Relaxed structures from a DFT study of BF3 adsorbed on bare TiN(100)

They can include metastable forms and reference structures, such as a clean host or a free molecule. Learned potentials proposed many of the starting structures, and made any amorphous part.

A slab (BF3N52Ti52), relaxed in rev-vdW-DF2 with the first 52 atoms held:
108
Lattice="10.7851 0 0 0 10.7851 0 0 0 23.0322" pbc="T T F"
N 0 0 5.007
Ti 2.074 0.415 5.007
N 4.148 0.829 5.007
Ti 6.222 1.245 5.007
N 8.297 1.659 5.007
Ti 10.37 2.074 5.007
N 1.659 2.489 5.007
Ti 3.733 2.904 5.007
N 5.807 3.319 5.007
Ti 7.881 3.733 5.007
N 9.955 4.148 5.007
Ti 1.245 4.563 5.007
N 3.319 4.978 5.007
Ti 5.393 5.393 5.007
N 7.466 5.807 5.007
Ti 9.54 6.222 5.007
N 0.829 6.637 5.007
Ti 2.904 7.052 5.007
N 4.978 7.466 5.007
Ti 7.052 7.881 5.007
N 9.126 8.297 5.007
Ti 0.415 8.711 5.007
N 2.489 9.126 5.007
Ti 4.563 9.54 5.007
N 6.637 9.955 5.007
Ti 8.711 10.37 5.007
Ti 0 0 7.122
N 2.074 0.415 7.122
Ti 4.148 0.829 7.122
N 6.222 1.245 7.122
Ti 8.297 1.659 7.122
N 10.37 2.074 7.122
Ti 1.659 2.489 7.122
N 3.733 2.904 7.122
Ti 5.807 3.319 7.122
N 7.881 3.733 7.122
Ti 9.955 4.148 7.122
N 1.245 4.563 7.122
Ti 3.319 4.978 7.122
N 5.393 5.393 7.122
Ti 7.466 5.807 7.122
N 9.54 6.222 7.122
Ti 0.829 6.637 7.122
N 2.904 7.052 7.122
Ti 4.978 7.466 7.122
N 7.052 7.881 7.122
Ti 9.126 8.297 7.122
N 0.415 8.711 7.122
Ti 2.489 9.126 7.122
N 4.563 9.54 7.122
Ti 6.637 9.955 7.122
N 8.711 10.37 7.122
Ti 2.083 0.415 9.232
Ti 10.359 2.075 9.231
N 1.657 2.49 9.248
Ti 3.741 2.902 9.23
Ti 7.881 3.717 9.235
N 9.954 4.149 9.248
Ti 1.244 4.57 9.223
N 3.317 4.977 9.248
Ti 5.391 5.384 9.232
N 7.467 5.808 9.249
Ti 9.546 6.222 9.222
N 0.829 6.638 9.247
Ti 2.896 7.052 9.222
N 4.976 7.463 9.249
Ti 7.05 7.894 9.23
N 9.124 8.299 9.249
Ti 0.413 8.705 9.221
N 2.491 9.127 9.248
Ti 4.573 9.549 9.234
Ti 8.695 10.379 9.239
N 0.001 0 9.251
N 4.151 0.832 9.254
Ti 6.229 1.24 9.251
N 8.298 1.657 9.259
N 5.81 3.316 9.254
N 6.635 9.954 9.258
Ti 4.063 0.832 11.248
Ti 1.64 2.496 11.239
Ti 5.789 3.4 11.249
Ti 9.954 4.167 11.24
Ti 3.305 4.975 11.24
Ti 7.472 5.825 11.238
Ti 0.829 6.639 11.242
Ti 4.966 7.444 11.241
Ti 9.139 8.298 11.239
Ti 2.491 9.117 11.239
Ti 0.02 10.775 11.241
Ti 8.4 1.681 11.292
Ti 6.638 9.848 11.292
N 2.069 0.412 11.403
N 10.381 2.082 11.403
N 3.726 2.91 11.375
N 7.881 3.749 11.367
N 1.244 4.571 11.388
N 5.385 5.397 11.403
N 9.547 6.223 11.388
N 2.896 7.051 11.389
N 7.055 7.87 11.403
N 0.415 8.705 11.389
N 4.546 9.533 11.366
N 8.726 10.361 11.358
N 6.217 1.247 11.526
B 6.443 1.096 13.038
F 7.768 1.601 13.389
F 6.482 10.463 13.389
F 5.479 1.74 13.806

A slab (BF3N52Ti52), relaxed in vdW-DF2 with the first 52 atoms held:
108
Lattice="11.0371 0 0 0 11.0371 0 0 0 23.5704" pbc="T T F"
N 0 0 5.124
Ti 2.122 0.424 5.124
N 4.245 0.849 5.124
Ti 6.367 1.274 5.124
N 8.491 1.698 5.124
Ti 10.613 2.122 5.124
N 1.698 2.547 5.124
Ti 3.821 2.972 5.124
N 5.943 3.396 5.124
Ti 8.065 3.821 5.124
N 10.188 4.245 5.124
Ti 1.274 4.67 5.124
N 3.396 5.094 5.124
Ti 5.519 5.519 5.124
N 7.641 5.943 5.124
Ti 9.763 6.367 5.124
N 0.849 6.792 5.124
Ti 2.972 7.217 5.124
N 5.094 7.641 5.124
Ti 7.217 8.065 5.124
N 9.339 8.491 5.124
Ti 0.424 8.915 5.124
N 2.547 9.339 5.124
Ti 4.67 9.763 5.124
N 6.792 10.188 5.124
Ti 8.915 10.613 5.124
Ti 0 0 7.288
N 2.122 0.424 7.288
Ti 4.245 0.849 7.288
N 6.367 1.274 7.288
Ti 8.491 1.698 7.288
N 10.613 2.122 7.288
Ti 1.698 2.547 7.288
N 3.821 2.972 7.288
Ti 5.943 3.396 7.288
N 8.065 3.821 7.288
Ti 10.188 4.245 7.288
N 1.274 4.67 7.288
Ti 3.396 5.094 7.288
N 5.519 5.519 7.288
Ti 7.641 5.943 7.288
N 9.763 6.367 7.288
Ti 0.849 6.792 7.288
N 2.972 7.217 7.288
Ti 5.094 7.641 7.288
N 7.217 8.065 7.288
Ti 9.339 8.491 7.288
N 0.424 8.915 7.288
Ti 2.547 9.339 7.288
N 4.67 9.763 7.288
Ti 6.792 10.188 7.288
N 8.915 10.613 7.288
Ti 2.133 0.425 9.447
Ti 10.599 2.124 9.445
Ti 1.272 4.678 9.437
Ti 5.516 5.509 9.448
Ti 9.77 6.369 9.436
Ti 2.962 7.216 9.436
Ti 7.215 8.08 9.445
Ti 0.423 8.907 9.435
N 0.002 -0.001 9.477
N 4.249 0.852 9.483
Ti 6.375 1.268 9.461
N 8.491 1.696 9.492
N 1.694 2.548 9.473
Ti 3.83 2.969 9.45
N 5.946 3.392 9.483
Ti 8.065 3.798 9.458
N 10.187 4.247 9.473
N 3.394 5.093 9.472
N 7.641 5.944 9.475
N 0.848 6.794 9.471
N 5.092 7.636 9.475
N 9.338 8.493 9.475
N 2.55 9.34 9.474
Ti 4.685 9.774 9.457
N 6.79 10.188 9.492
Ti 8.891 10.626 9.466
Ti 4.14 0.863 11.519
Ti 1.666 2.558 11.506
Ti 5.925 3.495 11.519
Ti 10.184 4.277 11.507
Ti 3.373 5.087 11.508
Ti 7.651 5.97 11.505
Ti 0.85 6.796 11.511
Ti 5.074 7.603 11.509
Ti 9.362 8.496 11.507
Ti 2.556 9.325 11.506
Ti 0.032 11.018 11.508
Ti 8.624 1.722 11.575
N 3.809 2.98 11.628
N 8.067 3.841 11.619
N 1.272 4.68 11.642
N 9.771 6.369 11.643
N 2.963 7.215 11.643
N 0.426 8.908 11.643
N 4.65 9.751 11.619
Ti 6.782 10.049 11.575
N 8.936 10.601 11.608
N 2.119 0.422 11.66
N 10.623 2.131 11.663
N 5.51 5.52 11.66
N 7.219 8.054 11.663
N 6.347 1.285 11.821
B 6.581 1.129 13.319
F 7.939 1.629 13.675
F 6.634 10.72 13.676
F 5.635 1.764 14.133
